Relaxed structures: Fm-3m BaSe(100) on Pmc21 AlGaN2(010) [wurtzite (10-10)]

3 cells of BaSe(100) on 4 of AlGaN2(010), with [001] along [100]; the film is strained by +2.6% and −4.9% in the plane and +0.7% along its normal. The learned potential PET-MAD placed the film on the substrate, for up to three pairs of terminations. DFT then relaxed up to 6 Å on each side of the interface, with the rest of the substrate held and the rest of the film rigid, and the same atoms of each slab alone.

The interface (32 Al, 18 Ba, 32 Ga, 64 N and 18 Se atoms), relaxed in r2SCAN+rVV10:
164
Lattice="-6.2829 0 0 -3.1415 -10.1755 0 0 0 53.76" pbc="T T F"
N -6.283 -8.211 7.322
N -3.141 -8.211 7.322
N -6.283 -3.123 7.322
N -3.141 -3.123 7.322
Ga -6.283 -10.006 7.536
Ga -3.142 -10.006 7.536
Ga -6.283 -4.918 7.536
Ga -3.142 -4.918 7.536
Al -7.853 -7.644 8.085
Al -4.711 -7.644 8.085
Al -4.711 -2.557 8.085
Al -1.57 -2.557 8.085
N -7.853 -5.753 8.191
N -4.712 -5.753 8.191
N -4.712 -0.666 8.191
N -1.57 -0.666 8.191
N -7.854 -8.281 9.927
N -4.713 -8.281 9.927
N -4.713 -3.193 9.927
N -1.571 -3.193 9.927
Al -7.854 -10.164 10.011
Al -4.712 -10.164 10.011
Al -4.712 -5.076 10.011
Al -1.571 -5.076 10.011
N -6.283 -5.677 10.836
N -3.142 -5.677 10.836
N -6.283 -0.589 10.836
N -3.142 -0.589 10.836
Ga -6.283 -7.645 10.854
Ga -3.142 -7.645 10.854
Ga -6.283 -2.558 10.854
Ga -3.142 -2.558 10.854
Ga -6.283 -10.173 12.694
Ga -3.142 -10.173 12.694
N -6.283 -8.212 12.723
N -3.142 -8.212 12.723
Ga -6.283 -5.086 12.694
Ga -3.142 -5.086 12.694
N -6.283 -3.124 12.723
N -3.142 -3.124 12.723
Al -7.854 -7.631 13.595
Al -4.712 -7.631 13.595
N -7.854 -5.743 13.632
N -4.712 -5.743 13.632
Al -4.712 -2.544 13.595
Al -1.571 -2.544 13.595
N -4.712 -0.655 13.632
N -1.571 -0.655 13.632
N -7.854 -8.287 15.36
N -4.712 -8.287 15.36
Al -4.712 -5.088 15.397
Al -1.571 -5.088 15.397
N -4.712 -3.199 15.36
N -1.571 -3.199 15.36
Al -4.712 0 15.397
Al -1.571 0 15.397
Ga -6.283 -7.629 16.299
Ga -3.142 -7.629 16.299
N -6.283 -5.668 16.269
N -3.142 -5.668 16.269
Ga -6.283 -2.542 16.299
Ga -3.142 -2.542 16.299
N -6.283 -0.58 16.269
N -3.142 -0.58 16.269
Ga -6.283 -10.173 18.129
Ga -3.142 -10.173 18.129
Ga -6.283 -5.086 18.129
Ga -3.142 -5.086 18.129
N -6.283 -8.212 18.158
N -3.142 -8.212 18.158
N -6.283 -3.124 18.158
N -3.142 -3.124 18.158
Al -7.854 -7.631 19.03
Al -4.712 -7.631 19.03
Al -4.712 -2.544 19.03
Al -1.571 -2.544 19.03
N -7.854 -5.743 19.067
N -4.712 -5.743 19.067
N -4.712 -0.655 19.067
N -1.571 -0.655 19.067
N -7.854 -8.287 20.795
N -4.712 -8.287 20.795
Al -4.712 -5.088 20.833
Al -1.571 -5.088 20.833
N -4.712 -3.199 20.795
N -1.571 -3.199 20.795
Al -4.712 0 20.833
Al -1.571 0 20.833
Ga -6.283 -7.629 21.734
Ga -3.142 -7.629 21.734
N -6.283 -5.668 21.705
N -3.142 -5.668 21.705
Ga -6.283 -2.542 21.734
Ga -3.142 -2.542 21.734
N -6.283 -0.58 21.705
N -3.142 -0.58 21.705
N -6.283 -8.215 23.619
N -3.141 -8.218 23.575
Ga -6.283 -5.11 23.567
Ga -3.141 -5.085 23.576
N -6.283 -3.147 23.57
N -3.141 -3.116 23.609
Ga -3.141 -0.011 23.585
Ga 0 0 23.555
Al -7.883 -7.626 24.446
Al -4.682 -7.626 24.446
Al -4.747 -2.53 24.43
Al -1.536 -2.53 24.43
N -7.854 -5.742 24.492
N -4.712 -5.742 24.492
N -4.733 -0.644 24.486
N -1.55 -0.644 24.486
N -4.762 -3.217 26.23
N -1.521 -3.217 26.23
N -7.93 -8.292 26.265
N -4.636 -8.293 26.265
Al -7.842 -5.11 26.31
Al -4.724 -5.111 26.31
Al -4.755 -0.023 26.324
Al -1.528 -0.023 26.323
Ga -3.141 -2.38 26.71
Ga -6.283 -7.57 26.793
N -3.141 -0.608 26.972
N -6.283 -5.768 27.118
N -3.141 -5.55 27.114
Ga -3.141 -7.424 27.218
Ga -6.283 -2.496 27.203
N -6.283 -0.613 27.175
Ba -3.142 -3.958 29.6
Se -6.283 -3.38 29.622
Se -3.142 -7.228 29.816
Ba -6.284 -0.195 29.885
Ba -6.284 -6.821 30.044
Se -6.284 -9.928 30.167
Se -3.142 -3.739 32.958
Ba -3.142 -7.094 33.231
Ba -6.284 -3.543 33.2
Ba -3.142 -0.249 33.201
Se -6.284 -6.86 33.265
Se -6.284 -0.255 33.301
Ba -6.284 -7.002 36.525
Se -3.142 -7.002 36.525
Se -6.284 -3.61 36.525
Ba -3.142 -3.61 36.525
Ba -6.284 -0.218 36.525
Se -3.142 -0.218 36.525
Se -6.284 -7.002 39.853
Ba -3.142 -7.002 39.853
Ba -6.284 -3.61 39.853
Se -3.142 -3.61 39.853
Se -6.284 -0.218 39.853
Ba -3.142 -0.218 39.853
Ba -6.283 -6.996 43.183
Se -3.138 -7.002 43.18
Se -6.28 -3.61 43.18
Ba -3.141 -3.604 43.183
Ba -6.283 -0.212 43.183
Se -3.138 -0.218 43.18
Ba -3.14 -7 46.435
Ba -6.281 -3.608 46.435
Ba -3.14 -0.216 46.435
Se -6.279 -7 46.454
Se -3.138 -3.608 46.454
Se -6.279 -0.216 46.454

The strained slab of Fm-3m BaSe(100) alone (18 Ba and 18 Se atoms), relaxed in r2SCAN+rVV10:
36
Lattice="-6.2829 0 0 -3.1415 -10.1755 0 0 0 30.24" pbc="T T F"
Ba -6.283 -6.963 6.876
Se -3.14 -6.962 6.856
Se -6.281 -3.57 6.856
Ba -3.142 -3.571 6.876
Ba -6.283 -0.179 6.876
Se -3.14 -0.178 6.856
Se -6.283 -6.963 10.129
Ba -3.143 -6.963 10.125
Ba -6.285 -3.571 10.125
Se -3.142 -3.571 10.129
Se -6.283 -0.179 10.129
Ba -3.143 -0.179 10.125
Ba -6.285 -6.965 13.455
Se -3.143 -6.965 13.455
Se -6.285 -3.573 13.455
Ba -3.143 -3.573 13.455
Ba -6.285 -0.181 13.455
Se -3.143 -0.181 13.455
Se -6.285 -6.965 16.783
Ba -3.143 -6.965 16.783
Ba -6.285 -3.573 16.783
Se -3.143 -3.573 16.783
Se -6.285 -0.181 16.783
Ba -3.143 -0.181 16.783
Ba -6.284 -6.959 20.113
Se -3.14 -6.965 20.11
Se -6.281 -3.573 20.11
Ba -3.142 -3.567 20.113
Ba -6.284 -0.175 20.113
Se -3.14 -0.181 20.11
Se -6.281 -6.963 23.384
Ba -3.141 -6.963 23.365
Ba -6.282 -3.571 23.365
Se -3.139 -3.571 23.384
Se -6.28 -0.179 23.384
Ba -3.141 -0.179 23.365
